Relaxed structures: amorphous Hf53Nb28Si19 oxide

A learned potential made each cell by melting and quenching, and DFT then relaxed it at 0 K.

A cell of the glass, with its volume free (Hf17Nb8O66Si6), relaxed in r2SCAN+rVV10:
97
Lattice="10.9932 0 0 0 10.9932 0 0 0 10.9932" pbc="T T T"
O 2.67 10.272 0.263
Si 5.415 2.189 0.41
Hf 10.716 1.739 0.559
Hf 10.657 4.909 0.771
O 8.634 9.103 0.868
O 4.594 0.967 1.11
O 6.212 9.53 1.066
O 8.901 1.96 1.272
O 6.427 2.913 1.416
Nb 4.158 9.518 1.36
O 9.868 6.704 1.571
O 3.594 7.788 1.647
O 0.487 3.373 1.698
Hf 2.559 1.003 1.787
O 3.238 5.174 1.917
Si 7.919 3.004 2.004
O 8.692 4.478 1.986
Si 7.506 9.204 2.063
O 0.566 0.997 2.296
Si 3.201 6.56 2.704
O 7.56 7.715 2.74
O 3.181 10.337 2.712
O 7.708 10.417 3.101
Nb 8.6 6.193 3.248
O 2.618 2.345 3.314
O 1.778 6.931 3.375
O 7.685 2.538 3.529
O 5.44 9.214 3.508
Hf 0.557 2.724 3.682
O 4.359 6.673 3.825
O 0.046 4.603 3.99
O 5.115 1.089 4.134
O 7.321 5.356 4.191
O 9.734 6.849 4.51
Nb 6.343 10.823 4.453
O 9.874 2.053 4.849
Hf 0.731 6.292 4.886
Si 8.244 2.272 4.997
Nb 4.955 8.014 5.024
Hf 3.588 2.173 5.137
O 4.9 3.697 5.093
O 7.64 0.843 5.543
O 0.522 10.731 5.537
O 1.41 2.447 5.563
O 3.354 8.462 5.771
Hf 6.29 4.74 5.889
O 2 5.209 5.93
O 5.712 9.83 5.947
O 3.276 0.254 5.973
O 7.825 3.433 6.013
O 5.95 6.801 5.973
O 0.918 7.712 6.47
Hf 1.82 9.639 6.467
Hf 10.843 1.272 6.555
O 3.356 2.831 7.061
Hf 1.632 3.922 7.311
O 5.624 1.637 7.414
O 10.714 3.184 7.375
Hf 4.547 10.898 7.507
O 9.347 0.292 7.698
O 5.521 4.623 7.884
O 8.088 5.556 7.928
O 1.161 1.066 8.116
O 0.386 9.478 8.088
O 0.305 5.5 8.151
O 2.903 9.915 8.262
Hf 7.368 1.119 8.483
Hf 0.871 7.342 8.502
O 6.179 10.278 8.477
O 8.363 2.724 8.649
O 5.637 7.611 8.601
Hf 4.525 2.997 8.692
Hf 9.561 4.252 8.66
O 2.784 7.372 8.892
O 2.755 4.14 9.045
O 3.686 1.091 9.116
Nb 6.662 5.772 9.117
O 8.618 8.569 9.075
Nb 9.82 10.063 9.102
Si 4.272 7.555 9.49
Nb 2.048 0.274 9.571
O 6.071 1.844 9.948
O 8.141 10.862 9.94
Hf 6.766 9.158 9.993
O 10.81 8.174 10.109
O 9.493 5.736 10.203
O 10.932 0.054 10.345
O 6.918 4.53 10.288
O 4.52 6.165 10.326
O 10.448 3.404 10.355
O 4.601 8.884 10.387
O 7.287 7.195 10.578
O 1.836 1.695 10.948
O 4.294 3.273 10.872
Hf 3.081 4.936 10.925
Nb 9.226 7.478 10.905
O 1.258 5.723 10.976

A cell of the glass, with its volume free (Hf17Nb10O71Si6), relaxed in r2SCAN+rVV10:
104
Lattice="10.9164 0 0 0 10.9164 0 0 0 10.9164" pbc="T T T"
O 0.066 7.879 0.021
O 3.911 10.914 0.02
Nb 8.945 7.122 0.06
O 8.285 3.402 0.305
Hf 7.785 10.116 0.316
O 2.976 4.323 0.393
O 1.169 10.747 0.38
O 7.24 1.166 0.604
O 10.699 2.202 0.645
Nb 1.733 3.064 0.736
O 7.545 6.246 0.797
O 2.084 6.653 1.047
O 8.932 8.535 1.349
Hf 4.04 5.801 1.408
Hf 10.677 9.611 1.399
Hf 6.606 2.97 1.621
Nb 9.648 3.722 1.572
O 10.052 5.721 1.572
O 2.718 1.907 1.748
Hf 2.754 10.836 1.722
O 5.43 7.081 2.111
O 0.741 3.926 2.192
O 6.954 9.876 2.179
O 5.247 4.405 2.37
O 1.518 9.267 2.412
O 5.69 1.541 2.641
O 7.795 4.394 2.592
O 4.314 10.008 2.647
Nb 6.962 6.171 2.737
O 9.729 10.769 2.654
Hf 0.939 5.889 2.758
O 9.302 2.517 2.98
O 2.942 5.432 3.213
Nb 5.876 10.763 3.306
O 2.057 0.267 3.727
O 0.288 7.653 3.734
O 8.089 7.143 3.88
Hf 9.185 0.917 4.234
O 3.854 2.515 4.264
O 10.857 5.21 4.427
O 5.973 5.833 4.426
Nb 1.363 9.335 4.409
Hf 4.441 4.427 4.473
O 7.237 0.672 4.637
O 3.093 8.669 4.668
O 5.795 8.497 4.959
O 10.595 10.49 4.956
O 4.627 10.839 5.145
Nb 2.674 1.41 5.158
O 1.352 2.644 5.274
Hf 10.071 7.002 5.409
Si 4.423 9.213 5.463
O 5.984 3.309 5.704
O 9.685 2.348 5.768
Nb 6.947 7.055 5.797
O 8.441 5.586 5.878
Hf 0.067 3.975 6.009
O 3.348 5.062 5.987
O 0.526 8.479 6.059
O 1.891 10.628 6.117
O 8.585 8.165 6.278
Hf 5.891 1.231 6.468
O 3.696 1.695 6.832
O 9.105 0.189 6.858
Hf 7.363 4.196 6.89
O 6.133 5.761 6.87
O 10.909 5.945 6.885
Nb 0.072 10.317 6.896
O 4.128 8.891 6.992
O 6.577 10.439 6.965
O 7.657 2.138 7.343
Si 9.38 1.821 7.429
O 9.601 3.763 7.679
O 1.309 4.047 7.73
O 6.517 7.987 7.654
O 0.188 1.242 7.787
Hf 2.954 5.294 7.865
Hf 8.01 9.487 7.945
Si 4.965 8.109 8.141
O 10.244 9.449 8.335
O 4.139 6.764 8.368
O 5.496 1.497 8.569
O 2.809 10.686 8.689
Hf 3.535 1.634 8.799
O 4.067 3.886 8.8
Nb 10.755 5.035 8.814
O 6.744 4.081 8.871
O 9.231 1.787 9.146
O 9.39 6.193 9.306
O 1.505 6.32 9.253
O 4.927 9.071 9.442
O 7.423 10.826 9.362
Hf 7.23 1.945 9.638
Si 5.373 4.313 9.753
Si 3.519 9.79 9.838
O 1.868 2.109 9.92
O 8.006 8.435 9.904
Hf 0.045 0.994 9.977
O 2.566 8.565 10.314
O 0.192 4.285 10.414
O 5.13 5.63 10.608
Si 1.551 7.336 10.558
O 5.591 3.031 10.777
O 9.656 10.609 10.838

A cell of the glass, with its volume free (Hf17Nb8O66Si6), relaxed in r2SCAN+rVV10:
97
Lattice="10.7223 0 0 0 10.7223 0 0 0 10.7223" pbc="T T T"
O 8.444 2.242 0.104
O 1.655 5.496 0.335
O 10.078 9.992 0.412
O 9.874 7.375 0.767
O 5.874 1.759 1.08
Hf 8.408 0.279 1.173
Hf 4.697 3.592 1.17
O 7.564 9.007 1.159
O 1.808 0.047 1.337
O 3.145 7.303 1.328
O 8.769 4.71 1.503
O 6.199 4.899 1.583
Nb 3.179 9.344 1.656
O 10.266 1.242 1.774
Hf 10.108 3.287 1.811
O 3.439 4.576 2.41
Hf 1.988 5.982 2.363
Si 9.715 7.378 2.405
O 4.496 10.345 2.435
O 4.002 2.193 2.548
O 1.026 3.928 2.66
O 1.771 8.766 2.767
O 7.225 0.152 2.862
O 8.215 6.864 2.931
O 9.673 8.956 2.902
O 0.144 6.451 3.002
Hf 0.565 10.407 3.109
Nb 5.629 1.297 3.174
Hf 7.254 8.712 3.159
Hf 7.332 4.824 3.324
O 6.477 2.922 3.438
O 5.488 8.007 3.356
O 9.117 3.188 3.638
Hf 2.592 3.104 3.721
O 2.038 1.14 3.944
O 9.701 0.531 4.105
O 5.717 5.681 4.178
O 2.788 6.138 4.454
Nb 4.492 6.988 4.745
O 4.953 0.864 4.879
O 3.733 8.779 4.948
O 1.132 9.786 4.951
Nb 9.165 1.929 5.11
O 3.917 3.593 5.11
O 7.725 8.783 5.156
O 7.907 4.993 5.3
Hf 3.109 10.58 5.378
O 1.265 3.735 5.512
O 7.539 1.203 5.563
O 0.034 1.458 6.197
O 1.36 7.563 6.307
Si 0.924 9.084 6.388
O 10.345 5.637 6.539
Hf 1.632 5.667 6.542
Si 1.13 2.531 6.629
Si 3.838 3.158 6.646
O 2.678 1.885 6.673
O 4.791 6.735 6.666
O 9.017 3.174 6.832
O 10.107 9.22 6.834
Hf 6.108 0.854 6.926
Nb 8.673 5.128 6.936
Nb 8.328 8.656 6.874
O 4.477 10.394 6.934
O 5.236 2.629 7.183
O 1.967 10.073 7.172
O 7.876 6.895 7.368
O 3.046 4.267 7.54
O 7.273 9.913 7.69
O 0.669 3.137 8.088
Si 4.541 7.256 8.192
O 3.116 8.084 8.215
O 7.484 1.793 8.341
O 1.52 5.894 8.563
Hf 3.457 10.089 8.648
O 5.483 8.463 8.727
Hf 9.325 2.548 8.81
O 8.679 4.54 8.989
O 5.033 0.741 9.103
O 10.242 0.79 9.127
O 8.998 8.497 9.237
O 4.208 6.194 9.371
O 2.2 0.753 9.533
Hf 1.912 4.107 9.518
O 0.941 8.456 9.837
Nb 6.345 1.752 9.927
Hf 7.103 8.699 9.888
O 6.06 3.658 10.04
Hf 2.485 7.145 10.032
O 7.284 0.033 10.277
O 7.034 6.79 10.319
O 3.415 3.325 10.435
Si 10.163 8.522 10.369
O 3.508 9.199 10.51
Nb 0.708 0.875 10.555
O 0.44 2.873 10.626
Hf 7.481 4.989 10.674

A cell of the glass, with its volume free (Hf17Nb10O71Si6), relaxed in r2SCAN+rVV10:
104
Lattice="11.1643 0 0 0 11.1643 0 0 0 11.1643" pbc="T T T"
O 6.713 1.835 0.249
Hf 1.83 2.901 0.214
Si 6.535 0.211 0.275
Hf 10.476 8.194 0.29
O 1.058 6.732 0.446
Nb 7.465 6.728 0.431
O 1.821 0.643 0.534
O 8.376 8.407 0.919
Nb 5.35 2.885 1.126
O 10.34 10.212 1.166
O 3.468 2.44 1.264
O 5.877 7.28 1.258
O 1.357 4.313 1.481
O 7.195 10.777 1.599
O 10.899 2.088 1.732
Hf 3.405 0.275 1.775
Si 1.625 5.856 1.796
O 8.249 5.853 1.983
O 3.137 6.37 2.019
O 3.854 9.54 2.188
O 5.252 1.189 2.339
O 5.923 4.155 2.312
O 10.522 8.017 2.292
Hf 4.471 7.714 2.524
Hf 8.888 9.6 2.463
O 9.019 0.358 3.117
O 7.818 2.454 3.078
Nb 9.857 2.025 3.169
O 0.838 6.184 3.158
Hf 7.707 4.55 3.29
O 2.573 0.654 3.505
Hf 6.843 0.657 3.556
O 7.221 9.813 3.875
O 9.651 3.884 3.951
Nb 11.043 7.599 4.101
O 5.231 7.303 4.274
O 9.722 9.084 4.325
O 9.663 6.406 4.608
O 1.474 8.611 4.634
O 10.69 1.456 4.828
O 6.916 5.348 4.851
O 5.146 1.295 4.986
O 4.003 4.408 5.17
Hf 3.274 0.512 5.284
O 1.112 3.969 5.413
Nb 10.642 4.875 5.397
Si 6.238 6.717 5.427
O 7.775 0.5 5.488
O 0.667 6.424 5.744
Hf 8.219 9.546 5.652
O 3.574 9.79 5.731
O 7.359 7.823 5.807
Hf 2.495 5.323 6.024
Si 2.409 8.684 5.976
Hf 4.91 3.039 6.208
O 6.917 2.751 6.348
O 1.511 0.37 6.413
O 3.152 7.274 6.376
Nb 10.833 0.668 6.501
O 10.142 10.083 6.66
O 3.26 2.029 6.765
O 5.516 6.344 6.811
O 9.954 4.72 7.064
Nb 7.343 1.203 7.254
O 1.524 8.952 7.28
O 7.518 10.203 7.491
O 9.227 1.231 7.6
O 0.168 2.315 7.596
O 3 4.995 7.88
O 5.574 0.806 7.99
O 9.398 7.879 8.013
O 5.06 3.543 8.202
Hf 4.343 7.109 8.21
Hf 1.921 1.473 8.302
O 7.705 5.39 8.313
Hf 11.142 9.059 8.428
O 5.089 8.998 8.538
Hf 9.665 5.943 8.729
O 0.327 11.12 8.674
O 7.699 2.623 8.871
O 3.108 11.086 8.942
O 0.45 6.681 9.08
Hf 7.908 9.025 9.074
Nb 9.883 2.385 9.157
Nb 6.669 4.257 9.241
Nb 4.856 10.703 9.184
Si 3.796 4.261 9.282
O 4.917 5.607 9.379
O 2.913 2.785 9.476
O 2.891 7.422 9.584
O 9.922 4.127 9.713
O 6.947 7.514 9.872
O 9.596 9.565 9.917
O 0.575 2.057 10.024
O 6.923 10.62 10.044
Si 1.744 6.438 10.081
O 2.42 4.931 10.311
O 0.747 9.205 10.386
O 9.485 1.165 10.454
O 9.393 6.675 10.62
O 4.848 3.686 10.663
Hf 0.043 0.028 10.822
O 7.186 4.87 10.926
O 4.861 11.149 11.161

A cell of the glass, with its volume free (Hf17Nb8O66Si6), relaxed in r2SCAN+rVV10:
97
Lattice="10.878 0 0 0 10.878 0 0 0 10.878" pbc="T T T"
O 5.597 8.712 0.114
O 3.107 2.826 0.308
O 0.369 7.077 0.305
Hf 3.892 9.918 0.419
Hf 8.1 1.759 0.458
O 6.385 2.889 0.63
Hf 5.775 6.702 0.568
O 7.699 6.336 0.693
O 8.358 10.696 0.736
O 2.46 0.392 0.775
Hf 1.133 1.902 0.751
Si 9.618 9.733 0.979
O 9.887 2.475 1.098
O 4.985 0.7 1.251
O 5.009 5.054 1.447
O 9.098 8.251 1.523
O 1.046 3.83 1.56
O 2.368 6.14 1.58
Hf 3.085 4.304 1.81
Si 0.91 6.773 1.811
O 10.709 10.513 1.873
O 10.434 6.021 2.448
O 7.652 1.941 2.521
O 3.51 9.67 2.489
Hf 3.534 0.97 2.631
Hf 10.166 3.911 2.61
O 6.272 7.191 2.615
O 4.329 2.819 2.722
Hf 6.205 3.602 2.673
O 8.165 4.612 2.704
O 1.187 8.116 2.682
O 1.551 1.503 2.788
Hf 8.273 6.705 2.807
Si 2.5 8.761 3.4
Hf 0.171 0.293 3.738
O 9.989 2.107 3.74
O 2.429 4.424 3.74
O 3.476 7.647 3.998
O 5.015 4.919 4.094
O 8.477 8.239 4.09
Hf 5.317 6.909 4.346
O 9.085 10.709 4.312
Nb 8.158 1.552 4.352
O 1.736 9.883 4.383
O 6.517 2.654 4.54
O 3.872 0.733 4.6
O 10.495 4.309 4.64
O 7.296 6.091 4.904
O 6.852 0.228 5.182
Nb 3.365 4.515 5.297
O 6.052 8.539 5.32
O 0.928 1.286 5.434
Nb 7.806 9.237 5.444
Nb 5.381 1.507 5.923
Nb 0.114 3.041 5.874
O 4.215 3.016 5.958
Hf 2.626 0.039 6.108
O 8.941 2.111 6.101
O 3.963 6.244 6.084
O 1.776 3.952 6.209
O 9.729 9.195 6.289
Si 7.575 6.129 6.516
O 2.883 8.961 6.603
O 7.932 7.7 6.887
O 4.438 0.336 6.992
O 8.798 5.219 7.072
O 6.505 2.163 7.227
O 6.203 5.536 7.259
Nb 3.778 7.618 7.421
O 7.611 10.185 7.622
O 1.827 0.887 7.743
O 10.601 3.38 7.692
Hf 8.133 1.309 7.94
O 9.9 0.257 8.097
Nb 9.424 9.055 8.067
O 5.167 8.551 8.181
O 2.431 6.907 8.45
O 0.748 9.557 8.385
Si 0.604 0.327 8.593
O 10.194 7.383 8.641
Nb 9.231 4.318 8.736
Si 5.919 4.894 8.775
O 5.101 3.521 9.039
O 7.45 4.744 9.304
Hf 6.315 9.742 9.306
O 8.802 2.533 9.422
O 7.957 8.449 9.49
O 5.232 6.109 9.617
Hf 1.198 8.003 9.583
O 4.575 0.053 9.678
O 6.944 0.875 9.671
O 0.481 1.089 9.973
O 9.913 5.237 10.126
Hf 4.902 2.003 10.401
O 10.215 9.221 10.407
Hf 9.223 7.191 10.541
O 2.681 8.548 10.643

A cell of the glass, with its volume free (Hf16Nb10O69Si6), relaxed in r2SCAN+rVV10:
101
Lattice="11.0624 0 0 0 11.0624 0 0 0 11.0624" pbc="T T T"
O 6.063 2.125 0.171
O 11.01 4.534 0.17
O 3.869 8.886 0.328
O 8.899 6.765 0.442
O 7.877 4.454 0.465
Nb 1.738 5.168 0.543
O 1.322 9.667 0.645
O 3.335 0.675 0.708
O 1.457 7.163 0.66
Si 9.138 8.349 0.791
O 7.66 9.073 0.768
O 0.301 1.67 1.138
O 6.124 6.888 1.097
Nb 5.628 8.788 1.154
Hf 9.576 5.08 1.538
Hf 1.697 0.291 1.665
Hf 7.124 2.9 1.723
Nb 2.485 8.29 1.764
O 3.034 5.189 1.971
O 9.987 8.508 2.142
O 9.121 3.297 2.406
O 0.327 5.63 2.381
O 4.313 7.779 2.408
O 5.534 10.194 2.365
O 5.887 4.116 2.501
Hf 4.914 5.788 2.806
O 6.859 1.322 2.886
O 2.57 9.887 2.93
O 9.472 0.428 2.956
O 1.243 3.335 3.017
Hf 10.731 2.151 3.144
O 9.066 6.186 3.321
O 1.889 7.335 3.304
Si 5.856 0.259 3.518
O 1.111 0.741 3.596
Hf 10.922 7.266 3.658
O 7.947 8.725 3.659
Hf 1.864 4.979 3.812
Nb 9.433 9.936 3.859
O 6.367 6.433 4.025
O 0.169 9.4 4.007
O 4.518 1.016 4.079
O 3.785 5.395 4.455
Nb 7.924 7.111 4.674
O 6.441 10.492 4.782
Hf 1.922 10.321 4.906
O 0.593 5.937 5.061
O 10.656 2.534 5.171
O 9.852 7.652 5.401
Si 4.253 1.569 5.609
O 1.982 3.84 5.729
O 9.216 10.382 5.663
O 2.661 1.197 5.806
O 4.579 3.095 5.873
O 3.707 9.667 5.904
O 6.914 8.243 6.119
O 1.403 8.685 6.057
Nb 1.013 2.286 6.327
O 0.558 0.165 6.359
O 7.953 6.031 6.384
Hf 3.73 4.796 6.456
Nb 5.739 9.979 6.501
O 5.116 0.698 6.674
O 5.355 5.91 6.781
Hf 0.34 7 6.801
Si 10.135 10.811 6.925
O 2.519 6.43 7.036
O 8.793 3.586 7.274
O 9.522 1.156 7.398
Hf 2.895 8.423 7.442
Si 8.726 5.142 7.536
Nb 6.468 7.065 7.631
O 4.987 8.481 7.685
O 10.143 5.844 7.807
O 6.956 10.258 7.882
O 0.878 2.694 8.098
O 10.107 9.812 8.179
O 4.096 4.225 8.511
O 1.031 7.983 8.49
Nb 8.562 2.146 8.633
O 6.648 2.645 8.577
O 7.562 5.403 8.676
O 2.67 9.793 8.973
O 4.16 1.337 9.208
O 5.298 6.605 9.349
O 7.453 7.819 9.255
Si 4.255 5.4 9.646
Nb 5.235 2.739 9.705
Hf 0.559 9.601 9.663
Hf 7.785 9.827 9.696
O 0.782 0.511 9.812
O 8.212 0.683 9.814
O 9.701 2.883 9.834
Hf 0.572 2.438 10.241
O 2.862 5.93 10.186
Hf 3.926 10.692 10.233
O 5.838 9.984 10.504
Hf 7.07 6.03 10.562
O 9.768 9.143 10.583
O 5.252 4.586 10.686
O 2.223 3.487 10.807
